Relaxed structures from a DFT study of an O vacancy holding one H in amorphous In-Ga-Zn oxide (In:Ga:Zn = 3:1:2)

They can include metastable forms and reference structures, such as a clean host or a free molecule. Learned potentials proposed many of the starting structures, and made any amorphous part.

A periodic cell (Ga12HIn36O95Zn24, charge -1), relaxed in HSE06:
168
Lattice="12.8635 0 0 0 12.8635 0 0 0 12.8635" pbc="T T T"
In 9.893 7.731 0.01
In 3.599 12.286 0.103
Zn 3.09 5.757 0.242
O 6.18 8.693 0.212
O 10.115 9.741 0.204
Ga 11.998 9.909 0.16
O 6.415 1.34 0.3
O 12.015 7.944 0.349
Zn 4.207 8.822 0.252
In 12.711 4.543 0.415
O 10.839 3.251 0.554
O 1.361 3.241 0.677
O 4.359 4.103 0.722
O 1.231 6.314 0.758
O 3.403 1.277 0.898
O 3.09 10.36 0.878
H 5.373 11.273 0.985
Zn 8.261 1.331 1.089
In 6.318 6.767 1.098
In 6.991 10.53 1.078
O 4.182 7.098 1.203
O 8.501 11.989 1.332
O 7.802 3.424 1.408
In 9.555 4.729 1.417
O 8.516 6.81 1.449
O 0.019 0.636 1.618
O 0.049 10.433 1.707
Zn 1.769 1.828 1.905
Zn 11.411 1.967 1.895
O 11.575 5.38 2.039
In 5.312 0.864 2.208
In 12.649 7.236 2.216
Ga 1.804 10.133 2.179
Ga 4.45 4.308 2.527
O 9.641 1.188 2.611
O 7.781 9.456 2.637
O 5.993 5.478 2.748
O 10.659 8.133 2.829
Ga 8.838 7.965 2.897
O 1.752 8.457 2.942
Ga 9.214 12.247 2.968
O 2.999 5.186 3.158
In 3.434 7.212 3.163
O 5.097 2.771 3.272
In 12.661 12.129 3.252
O 1.808 11.505 3.428
In 7.205 3.716 3.471
O 9.381 4.234 3.49
O 11.864 2.734 3.631
O 10.748 11.472 3.598
O 2.096 2.191 3.734
O 0.146 6.572 4.134
O 5.05 8.004 4.083
Zn 10.974 9.54 4.068
In 11.402 4.904 4.226
O 7.946 11.941 4.253
O 8.01 7.414 4.41
In 9.863 2.268 4.504
Zn 7.495 10.027 4.486
Zn 3.797 1.901 4.608
Zn 1.682 5.28 4.558
Ga 0.564 2.231 4.733
O 7.703 2.291 4.889
In 6.267 6.444 4.866
O 12.799 0.45 4.95
Ga 2.52 11.594 5.118
O 3.919 12.775 5.113
O 6.235 4.469 5.191
In 1.15 8.239 5.195
O 12.553 9.669 5.171
O 0.38 4.149 5.317
O 2.717 6.829 5.346
O 9.379 9.677 5.268
Zn 7.647 0.462 5.505
O 10.441 6.218 5.598
O 2.741 9.776 5.597
Zn 9.779 11.575 5.756
O 9.659 0.677 5.87
O 10.658 3.485 6.035
In 4.502 8.77 5.989
O 6.275 9.797 5.95
In 9.055 7.82 6.201
O 4.381 2.397 6.44
O 1.246 2.043 6.593
In 6.467 3.107 6.699
O 5.265 6.92 6.709
O 7.97 6.073 6.758
Zn 11.768 6.722 6.813
O 1.766 11.907 6.789
Zn 11.936 9.781 7.003
In 0.053 0.166 7.125
In 4.514 0.22 7.059
O 6.581 0.784 7.12
O 0.599 7.416 7.13
In 12.503 3.539 7.226
In 9.515 4.805 7.243
Zn 3.34 6.381 7.179
O 11.269 11.596 7.23
O 8.473 11.432 7.448
O 10.655 8.348 7.516
Zn 9.894 1.681 7.579
In 2.767 2.857 7.818
O 8.457 3.038 7.781
In 6.872 10.143 7.852
O 4.5 11.129 7.883
O 11.791 1.71 8.005
O 11.491 5.198 8.041
O 3.365 8.403 7.957
In 2.418 10.312 7.953
In 6.617 6.417 8.249
O 3.235 4.852 8.334
O 7.848 8.366 8.264
Ga 7.514 0.138 8.641
O 6.185 4.239 8.554
O 0.403 9.763 8.566
Ga 9.961 11.653 8.555
O 3.551 1.061 8.731
O 0.961 3.552 8.885
Ga 0.298 7.938 8.878
O 9.317 0.434 9.076
O 6.629 11.532 9.347
O 9.172 5.939 9.356
In 9.727 8.311 9.418
O 0.307 12.639 9.372
Zn 7.494 3.082 9.52
O 1.615 7.099 9.849
Ga 4.799 11.144 9.83
O 6.777 1.274 9.935
Zn 4.602 4.697 9.923
Zn 1.648 5.065 9.906
O 5.331 6.536 9.854
O 10.355 10.458 9.881
In 12.803 1.978 9.959
O 11.677 7.503 9.968
In 3.8 7.91 9.967
O 2.854 10.973 9.954
Zn 2.146 0.023 10.09
O 11.032 3.319 10.11
Zn 12.393 10.909 10.094
Zn 4.831 1.387 10.155
In 11.162 5.383 10.155
O 5.299 9.409 10.245
O 1.949 1.816 10.821
O 4.864 3.051 11.083
In 8.174 5.721 11.156
O 8.529 7.983 11.185
Zn 6.947 9.201 11.247
O 4.771 12.472 11.228
O 8.156 3.549 11.275
O 2.978 4.979 11.319
O 0.013 5.34 11.353
O 0.237 9.538 11.49
Zn 6.903 0.122 11.628
In 10.062 2.385 11.603
Zn 2.024 10.232 11.603
O 12.03 1.422 11.779
In 0.724 7.377 11.808
O 2.864 8.412 11.765
O 7.547 11.031 11.894
O 8.981 0.746 12.148
In 2.983 2.969 12.208
In 9.553 11.581 12.238
O 1.642 12.168 12.171
O 9.992 5.722 12.261
O 11.664 11.642 12.252
O 6.563 5.527 12.36
Ga 0.034 0.102 12.649
In 6.32 3.426 12.635

A periodic cell (Ga12HIn36O95Zn24, charge +1), relaxed in r2SCAN:
168
Lattice="12.8635 0 0 0 12.8635 0 0 0 12.8635" pbc="T T T"
Ga 11.987 9.944 0.124
Zn 3.111 5.849 0.24
Zn 4.236 8.834 0.225
O 10.113 9.772 0.23
O 6.349 1.373 0.332
O 12.007 7.972 0.339
In 12.777 4.545 0.433
O 6.154 8.847 0.376
O 10.905 3.325 0.51
O 1.422 3.159 0.644
O 4.341 4.103 0.727
O 1.239 6.311 0.746
Zn 8.293 1.328 1.195
O 4.199 7.108 1.211
O 7.941 3.399 1.258
In 6.343 6.85 1.261
O 3.351 10.387 1.276
In 6.792 10.787 1.321
In 9.593 4.776 1.414
O 8.524 12.088 1.388
O 3.503 0.847 1.482
O 8.548 6.811 1.472
O 0.098 0.651 1.611
O 0.035 10.447 1.688
Zn 11.574 2.037 1.775
H 4.005 10.847 1.837
Zn 1.848 1.783 1.942
O 11.569 5.447 2.019
In 5.515 0.684 2.2
In 12.653 7.298 2.224
Ga 1.741 10.167 2.256
Ga 4.432 4.212 2.546
O 9.981 1.111 2.572
O 7.822 9.479 2.623
O 6.042 5.287 2.789
Ga 8.88 7.999 2.907
O 10.707 8.145 2.878
O 1.725 8.46 2.953
Ga 9.26 12.266 3.016
O 5.001 2.614 3.214
O 3.025 5.149 3.205
In 3.425 7.196 3.159
O 7.29 1.338 3.346
In 7.289 3.454 3.306
In 12.605 12.209 3.259
O 12.072 2.949 3.479
O 9.42 4.053 3.484
O 1.724 11.537 3.502
O 10.764 11.446 3.679
O 2.095 2.217 3.769
O 5.174 7.789 4.012
O 0.166 6.564 4.143
Zn 10.983 9.541 4.135
In 11.43 4.975 4.213
O 8.056 11.813 4.345
In 10.258 2.175 4.395
O 8.034 7.338 4.373
Zn 7.488 9.923 4.476
Zn 3.779 1.907 4.585
Zn 1.713 5.297 4.588
Ga 0.583 2.354 4.741
O 12.503 0.679 4.909
In 6.4 6.165 4.877
O 4.008 12.774 5.018
Ga 2.602 11.579 5.101
Zn 7.458 0.583 5.174
O 6.699 4.094 5.177
In 1.127 8.248 5.228
O 12.573 9.708 5.223
O 2.742 6.899 5.347
O 9.38 9.636 5.305
O 0.44 4.21 5.43
O 10.442 6.207 5.636
O 2.813 9.772 5.602
O 9.362 0.879 5.737
Zn 9.602 11.624 5.733
In 4.529 8.565 5.886
O 6.237 9.711 5.902
O 10.714 3.482 5.988
In 9.028 7.81 6.207
O 4.306 2.451 6.423
O 1.198 2.023 6.603
O 5.225 6.675 6.645
O 7.908 6.054 6.71
O 1.81 11.974 6.747
O 6.567 0.858 6.947
In 6.311 3.114 6.907
Zn 11.78 6.711 6.857
In 0.005 0.162 7.013
In 4.49 0.235 7.018
Zn 11.842 9.821 7.007
O 11.181 11.659 7.144
In 9.491 4.794 7.168
Zn 3.233 6.408 7.232
O 0.647 7.347 7.172
In 12.493 3.54 7.278
O 8.411 11.493 7.403
Zn 9.767 1.707 7.487
O 10.675 8.323 7.533
In 2.704 2.891 7.787
O 8.382 3.078 7.758
In 6.815 10.166 7.792
O 11.665 1.678 7.895
In 2.462 10.284 7.871
O 4.542 11.161 7.867
O 3.437 8.373 7.955
O 11.465 5.174 8.084
O 7.824 8.385 8.2
In 6.615 6.485 8.257
O 3.085 4.879 8.382
O 0.406 9.802 8.514
Ga 9.902 11.688 8.524
Ga 7.471 0.165 8.552
O 6.125 4.305 8.617
O 3.499 1.102 8.679
Ga 0.274 7.976 8.884
O 9.276 0.486 9.027
O 0.952 3.335 9.074
O 9.085 6.008 9.336
O 6.671 11.533 9.339
O 0.276 12.69 9.349
In 9.685 8.325 9.416
Zn 7.488 3.113 9.54
Zn 2.141 0.097 9.788
O 6.694 1.32 9.819
O 10.341 10.463 9.803
Ga 4.837 11.163 9.825
In 12.454 1.866 9.854
Zn 4.588 4.774 9.914
Zn 1.561 5.074 9.908
O 5.342 6.587 9.893
O 1.621 7.158 9.874
O 2.849 11.066 9.879
O 11.671 7.505 9.995
In 3.778 7.941 10.022
O 10.853 3.297 10.064
Zn 12.323 10.904 10.06
Zn 4.739 1.442 10.203
In 11.07 5.39 10.196
O 5.266 9.439 10.336
O 4.91 3.169 11.057
O 2.704 1.35 11.242
In 8.059 5.838 11.159
O 8.464 8.069 11.2
O 4.906 12.457 11.205
O 8.094 3.637 11.265
O 2.963 5.105 11.297
O 0.004 5.3 11.318
Zn 6.912 9.321 11.397
O 0.164 9.555 11.412
Zn 1.947 10.27 11.424
Zn 6.888 0.191 11.611
In 9.95 2.472 11.671
O 12.15 1.503 11.822
In 0.647 7.385 11.79
O 2.818 8.555 11.84
O 7.436 11.121 12.048
O 8.909 0.794 12.147
In 3.029 3.172 12.169
O 9.956 5.765 12.193
O 11.601 11.684 12.204
In 9.472 11.61 12.338
O 1.545 11.926 12.396
O 6.529 5.621 12.475
In 6.336 3.487 12.645
In 3.418 12.737 12.6
Ga 0.015 0.068 12.665
In 9.867 7.77 12.858

A periodic cell (Ga12HIn36O95Zn24, charge +1), relaxed in HSE06:
168
Lattice="12.8635 0 0 0 12.8635 0 0 0 12.8635" pbc="T T T"
In 9.855 7.782 0.019
Ga 11.986 9.946 0.134
Zn 3.09 5.872 0.233
O 10.115 9.776 0.235
O 6.362 1.394 0.328
O 11.991 7.974 0.345
Zn 4.235 8.841 0.26
In 12.778 4.543 0.417
O 6.157 8.848 0.383
O 10.912 3.324 0.511
O 1.431 3.177 0.634
O 4.357 4.105 0.721
O 1.211 6.322 0.716
Zn 8.291 1.34 1.212
In 6.339 6.84 1.237
O 4.202 7.104 1.224
O 7.937 3.429 1.262
O 3.341 10.364 1.318
In 6.787 10.794 1.333
In 9.602 4.778 1.414
O 8.519 12.083 1.412
O 3.51 0.848 1.461
O 8.532 6.82 1.48
O 0.1 0.648 1.605
O 0.051 10.447 1.684
Zn 11.573 2.033 1.782
H 3.982 10.867 1.847
Zn 1.857 1.797 1.935
O 11.576 5.426 2.017
In 5.52 0.698 2.174
In 12.635 7.278 2.216
Ga 1.736 10.142 2.288
Ga 4.437 4.219 2.535
O 9.976 1.111 2.576
O 7.79 9.478 2.639
O 6.037 5.301 2.788
Ga 8.856 8.004 2.917
O 10.685 8.138 2.866
O 1.724 8.433 2.964
Ga 9.277 12.265 3.024
O 4.989 2.617 3.205
O 3.031 5.155 3.193
In 3.428 7.192 3.172
O 7.28 1.367 3.341
In 7.28 3.475 3.302
In 12.62 12.216 3.252
O 12.056 2.936 3.492
O 9.413 4.055 3.478
O 1.711 11.509 3.527
O 10.786 11.445 3.662
O 2.086 2.229 3.766
O 5.15 7.788 4.045
O 0.158 6.547 4.123
Zn 10.984 9.535 4.124
In 11.44 4.965 4.213
O 8.073 11.82 4.347
In 10.232 2.196 4.379
O 8.025 7.334 4.387
Zn 7.483 9.936 4.496
Zn 3.772 1.906 4.584
Zn 1.706 5.285 4.572
Ga 0.578 2.342 4.742
O 12.538 0.659 4.907
In 6.389 6.179 4.878
O 3.976 12.777 5.049
Ga 2.587 11.567 5.124
Zn 7.47 0.592 5.163
O 6.695 4.115 5.173
In 1.124 8.212 5.237
O 12.563 9.644 5.232
O 9.377 9.619 5.296
O 0.433 4.197 5.426
O 2.729 6.873 5.354
O 10.444 6.191 5.623
O 2.812 9.76 5.613
O 9.371 0.888 5.716
Zn 9.606 11.614 5.733
In 4.528 8.579 5.904
O 6.23 9.716 5.932
O 10.713 3.472 5.976
In 9.038 7.799 6.202
O 4.309 2.461 6.426
O 1.195 2.023 6.605
O 5.238 6.693 6.647
O 7.925 6.06 6.733
O 1.768 11.943 6.752
O 6.567 0.874 6.942
In 6.305 3.132 6.899
Zn 11.754 6.699 6.883
In -0.001 0.164 7.013
In 4.503 0.248 7.023
Zn 11.847 9.808 7.015
In 9.488 4.777 7.126
O 11.185 11.654 7.138
Zn 3.256 6.401 7.235
O 0.63 7.327 7.174
In 12.488 3.532 7.268
O 8.415 11.482 7.395
Zn 9.768 1.705 7.473
O 10.659 8.309 7.532
O 8.38 3.083 7.74
In 2.697 2.884 7.781
In 6.841 10.154 7.808
O 11.669 1.68 7.891
In 2.463 10.289 7.879
O 4.516 11.188 7.867
O 3.428 8.38 7.963
O 11.432 5.142 8.074
O 7.828 8.378 8.213
In 6.617 6.491 8.256
O 3.087 4.857 8.373
Ga 7.469 0.175 8.542
O 0.418 9.785 8.515
Ga 9.901 11.679 8.51
O 6.139 4.313 8.603
O 3.503 1.114 8.67
Ga 0.296 7.965 8.88
O 9.271 0.475 9.001
O 0.938 3.337 9.058
O 6.662 11.548 9.308
O 0.279 12.703 9.348
O 9.104 6.022 9.376
In 9.692 8.307 9.42
Zn 7.493 3.12 9.535
Zn 2.149 0.094 9.787
O 6.704 1.323 9.82
In 12.452 1.87 9.846
O 10.361 10.441 9.759
Ga 4.835 11.169 9.811
Zn 4.588 4.778 9.904
Zn 1.566 5.07 9.909
O 5.321 6.594 9.86
O 1.623 7.16 9.895
O 2.849 11.059 9.881
O 11.686 7.489 9.98
In 3.797 7.968 10.02
Zn 12.326 10.886 10.047
O 10.857 3.291 10.083
Zn 4.745 1.455 10.199
In 11.064 5.378 10.181
O 5.3 9.449 10.292
O 4.926 3.181 11.056
O 2.726 1.378 11.232
In 8.095 5.838 11.184
O 8.484 8.075 11.211
O 4.9 12.458 11.197
O 8.11 3.641 11.264
O 2.954 5.09 11.303
O 12.844 5.295 11.312
Zn 6.918 9.332 11.409
O 0.165 9.553 11.428
Zn 1.953 10.261 11.436
Zn 6.893 0.194 11.616
In 9.96 2.474 11.682
O 12.16 1.494 11.805
In 0.591 7.377 11.769
O 2.863 8.568 11.826
O 7.45 11.134 12.062
O 8.933 0.803 12.175
In 3.049 3.183 12.175
O 9.962 5.777 12.226
O 11.591 11.684 12.229
In 9.473 11.623 12.395
O 1.555 11.949 12.364
O 6.542 5.626 12.457
In 6.35 3.497 12.633
In 3.414 12.765 12.575
Ga 0.014 0.064 12.659

A periodic cell (Ga12HIn36O95Zn24, charge +1), relaxed in r2SCAN:
168
Lattice="12.8635 0 0 0 12.8635 0 0 0 12.8635" pbc="T T T"
In 9.876 7.796 0.002
Zn 3.108 5.88 0.206
O 9.935 9.905 0.233
Ga 11.962 9.993 0.168
O 6.431 1.41 0.302
O 11.948 8.072 0.33
O 6.245 8.835 0.302
Zn 4.263 8.909 0.302
In 3.683 12.45 0.294
In 12.677 4.662 0.389
O 10.857 3.327 0.499
O 1.276 3.32 0.676
O 4.329 4.24 0.671
O 3.299 1.511 0.771
O 1.219 6.43 0.751
In 7.692 10.32 0.937
O 3.158 10.442 0.939
Zn 8.342 1.384 1.087
In 6.341 6.831 1.24
O 4.22 7.163 1.229
O 7.874 3.434 1.288
In 9.553 4.757 1.392
O 8.558 6.814 1.478
O 0.102 0.648 1.59
O 7.955 12.242 1.596
Zn 11.568 2.028 1.726
O 0.035 10.477 1.707
Zn 1.785 1.927 1.905
O 11.517 5.492 2.022
In 5.649 0.705 2.202
In 12.666 7.333 2.217
Ga 1.802 10.181 2.17
O 9.884 1.122 2.479
Ga 4.434 4.276 2.467
O 7.943 9.38 2.7
O 6.042 5.342 2.813
O 10.744 8.176 2.875
Ga 8.953 7.861 2.994
O 1.75 8.503 2.957
Ga 9.072 12.348 3.026
O 4.991 2.678 3.159
O 3.036 5.153 3.228
In 3.42 7.207 3.174
In 12.569 12.187 3.227
In 7.251 3.502 3.343
O 1.75 11.561 3.434
O 7.284 1.42 3.542
O 12.029 2.843 3.482
O 9.394 4.073 3.485
O 10.647 11.502 3.556
O 2.104 2.097 3.769
O 0.174 6.565 4.126
O 5.137 7.816 4.077
Zn 10.948 9.627 4.097
In 11.439 4.946 4.181
In 10.165 2.177 4.337
O 8 7.322 4.422
O 7.985 11.826 4.446
Zn 7.478 9.924 4.499
H 4.76 12.15 4.528
Zn 3.788 2.212 4.6
Zn 1.704 5.294 4.6
Ga 0.583 2.27 4.753
O 12.603 0.564 4.948
In 6.343 6.179 4.912
O 4.035 12.556 5.028
Ga 2.432 11.47 5.098
O 6.608 4.109 5.229
In 1.102 8.236 5.215
O 12.578 9.761 5.162
Zn 7.472 0.622 5.306
O 0.411 4.158 5.342
O 9.377 9.649 5.305
O 2.721 6.866 5.38
O 10.404 6.229 5.554
O 2.735 9.724 5.633
Zn 9.586 11.634 5.734
O 9.409 0.874 5.77
O 10.682 3.469 5.936
O 6.196 9.757 5.912
In 4.498 8.572 5.952
In 8.991 7.839 6.235
O 4.25 2.359 6.456
O 1.229 2.03 6.641
O 7.891 6.076 6.738
O 5.234 6.685 6.694
Zn 11.706 6.737 6.81
O 1.916 12.038 6.763
O 6.53 0.858 7.027
In 6.26 3.104 6.963
Zn 11.854 9.831 6.954
In 0.058 0.195 7.118
In 4.433 0.221 7.096
In 9.444 4.773 7.068
O 0.56 7.376 7.134
O 11.201 11.669 7.119
In 12.44 3.588 7.217
Zn 3.281 6.328 7.224
Zn 9.846 1.724 7.528
O 10.636 8.382 7.525
O 8.403 11.49 7.454
O 8.391 3.05 7.745
In 6.743 10.197 7.831
O 3.419 8.366 7.942
In 2.462 10.303 7.934
O 4.526 11.136 7.875
O 11.724 1.731 7.979
In 2.644 2.825 8.017
O 11.33 5.22 8.014
O 7.788 8.421 8.224
In 6.623 6.463 8.312
O 3.219 4.827 8.396
O 0.394 9.816 8.483
Ga 9.95 11.714 8.479
Ga 7.493 0.18 8.593
O 6.159 4.282 8.681
O 3.59 1.051 8.8
O 0.833 3.688 8.882
Ga 0.253 7.99 8.854
O 9.309 0.476 9.07
O 0.319 12.672 9.326
O 9.043 6.051 9.359
In 9.655 8.287 9.401
O 6.594 11.605 9.35
Zn 7.561 3.123 9.554
O 1.608 7.203 9.835
O 6.79 1.329 9.903
In 12.721 2.035 9.935
Zn 1.581 5.156 9.918
O 5.35 6.582 9.933
O 10.353 10.577 9.879
O 2.85 11.015 9.938
Ga 4.783 11.214 9.884
Zn 4.566 4.755 9.983
O 11.643 7.572 9.969
In 3.781 7.936 10
Zn 2.142 0.08 10.143
O 10.958 3.353 10.094
In 11.086 5.427 10.146
Zn 12.517 10.943 10.061
Zn 4.861 1.403 10.244
O 5.284 9.456 10.224
O 1.915 1.967 10.638
O 4.822 3.098 11.091
In 8.101 5.797 11.188
O 8.492 8.092 11.212
Zn 6.884 9.239 11.223
O 8.135 3.608 11.299
O 2.939 5.085 11.305
O 12.847 5.44 11.316
O 4.81 12.499 11.315
O 0.28 9.622 11.491
In 10.018 2.412 11.611
Zn 6.917 0.161 11.667
Zn 2.094 10.321 11.669
In 9.67 11.609 11.699
O 12.013 1.428 11.777
In 0.705 7.481 11.79
O 2.898 8.483 11.823
O 7.608 11.079 11.828
O 8.994 0.697 12.134
In 2.902 3.051 12.177
O 9.986 5.796 12.205
O 11.711 11.668 12.201
O 1.732 12.265 12.155
O 6.545 5.616 12.457
Ga 0.09 0.133 12.63
In 6.274 3.491 12.636

A periodic cell (Ga12HIn36O95Zn24, charge +1), relaxed in HSE06:
168
Lattice="12.8635 0 0 0 12.8635 0 0 0 12.8635" pbc="T T T"
In 9.871 7.79 0.008
Zn 3.098 5.87 0.215
O 9.924 9.884 0.243
Ga 11.96 9.984 0.189
O 6.439 1.418 0.308
O 11.936 8.066 0.339
O 6.251 8.828 0.297
Zn 4.26 8.912 0.318
In 3.668 12.444 0.279
In 12.679 4.664 0.384
O 10.867 3.326 0.5
O 1.288 3.346 0.672
O 4.345 4.238 0.67
O 1.204 6.444 0.738
O 3.295 1.501 0.76
In 7.69 10.305 0.941
O 3.179 10.453 0.97
Zn 8.332 1.363 1.106
In 6.341 6.817 1.208
O 4.228 7.16 1.237
O 7.877 3.455 1.287
In 9.565 4.752 1.397
O 8.55 6.813 1.477
O 0.106 0.652 1.592
O 8.06 12.204 1.563
Zn 11.566 2.027 1.738
O 0.052 10.467 1.711
Zn 1.788 1.944 1.899
O 11.527 5.475 2.023
In 5.595 0.758 2.193
In 12.652 7.32 2.214
Ga 1.811 10.173 2.182
O 9.892 1.123 2.498
Ga 4.444 4.301 2.462
O 7.903 9.36 2.702
O 6.047 5.361 2.806
O 10.728 8.16 2.878
Ga 8.935 7.861 2.993
O 1.763 8.495 2.96
Ga 9.127 12.323 3.015
O 4.976 2.706 3.165
O 3.044 5.176 3.216
In 3.426 7.217 3.18
In 12.59 12.196 3.223
In 7.255 3.52 3.334
O 7.26 1.445 3.509
O 12.021 2.85 3.493
O 9.396 4.071 3.482
O 1.743 11.541 3.452
O 10.692 11.488 3.551
O 2.092 2.138 3.765
O 0.17 6.562 4.111
O 5.12 7.819 4.104
Zn 10.957 9.61 4.101
In 11.447 4.945 4.184
In 10.163 2.191 4.331
O 8.01 7.298 4.429
O 8.019 11.831 4.424
Zn 7.477 9.94 4.506
H 4.674 12.245 4.474
Zn 3.771 2.229 4.604
Zn 1.696 5.292 4.58
Ga 0.577 2.273 4.756
O 12.62 0.564 4.941
In 6.337 6.197 4.904
Ga 2.412 11.454 5.118
O 3.982 12.579 5.059
O 6.622 4.137 5.218
In 1.106 8.214 5.225
O 12.571 9.706 5.185
Zn 7.49 0.631 5.262
O 9.371 9.634 5.298
O 0.403 4.159 5.351
O 2.709 6.85 5.386
O 10.414 6.211 5.556
O 2.741 9.712 5.633
O 9.416 0.88 5.744
Zn 9.582 11.625 5.746
O 10.683 3.455 5.942
O 6.207 9.743 5.944
In 4.5 8.587 5.966
In 8.998 7.829 6.226
O 4.27 2.377 6.453
O 1.231 2.029 6.637
O 5.242 6.699 6.687
O 7.912 6.087 6.77
Zn 11.69 6.731 6.843
O 1.84 11.988 6.764
In 6.271 3.13 6.946
O 6.543 0.877 6.999
In 9.448 4.768 7.044
Zn 11.859 9.825 6.974
In 0.044 0.199 7.117
In 4.472 0.246 7.1
O 0.547 7.375 7.143
O 11.197 11.666 7.131
In 12.444 3.58 7.222
Zn 3.293 6.33 7.225
Zn 9.849 1.736 7.5
O 10.612 8.376 7.531
O 8.411 11.476 7.458
O 8.386 3.067 7.726
In 6.77 10.186 7.846
O 3.415 8.383 7.948
In 2.456 10.311 7.938
O 4.499 11.171 7.866
O 11.732 1.735 7.98
In 2.645 2.83 7.99
O 11.32 5.192 8.015
O 7.782 8.409 8.249
In 6.606 6.465 8.305
O 3.214 4.815 8.384
O 0.398 9.805 8.498
Ga 9.946 11.733 8.489
Ga 7.486 0.193 8.57
O 6.162 4.29 8.665
O 3.589 1.077 8.778
O 0.841 3.669 8.881
Ga 0.267 7.984 8.861
O 9.289 0.501 9.022
O 6.581 11.621 9.316
O 0.31 12.675 9.329
O 9.076 6.04 9.397
In 9.646 8.233 9.4
Zn 7.556 3.12 9.544
O 6.779 1.328 9.887
In 12.731 2.025 9.941
Zn 1.584 5.148 9.925
O 5.317 6.587 9.9
O 1.61 7.203 9.855
O 11.643 7.556 9.95
O 10.361 10.633 9.903
O 2.85 11.014 9.931
Ga 4.779 11.22 9.866
Zn 4.557 4.755 9.981
In 3.788 7.964 9.996
Zn 2.131 0.074 10.14
O 10.986 3.347 10.124
In 11.096 5.412 10.14
Zn 12.489 10.938 10.054
Zn 4.852 1.408 10.241
O 5.303 9.467 10.191
O 1.912 1.949 10.665
O 4.83 3.1 11.098
In 8.136 5.772 11.207
O 8.508 8.084 11.213
Zn 6.892 9.242 11.224
O 8.147 3.599 11.29
O 2.931 5.061 11.316
O 12.835 5.447 11.322
O 4.798 12.496 11.307
O 0.263 9.613 11.502
In 10.033 2.407 11.621
Zn 6.924 0.168 11.662
Zn 2.078 10.312 11.65
In 9.668 11.605 11.742
O 12.015 1.407 11.77
In 0.685 7.48 11.789
O 2.918 8.503 11.812
O 7.612 11.076 11.835
O 9.002 0.702 12.123
In 2.908 3.044 12.177
O 9.992 5.792 12.234
O 1.724 12.245 12.165
O 11.695 11.661 12.257
O 6.556 5.611 12.434
Ga 0.085 0.121 12.637
In 6.286 3.49 12.629
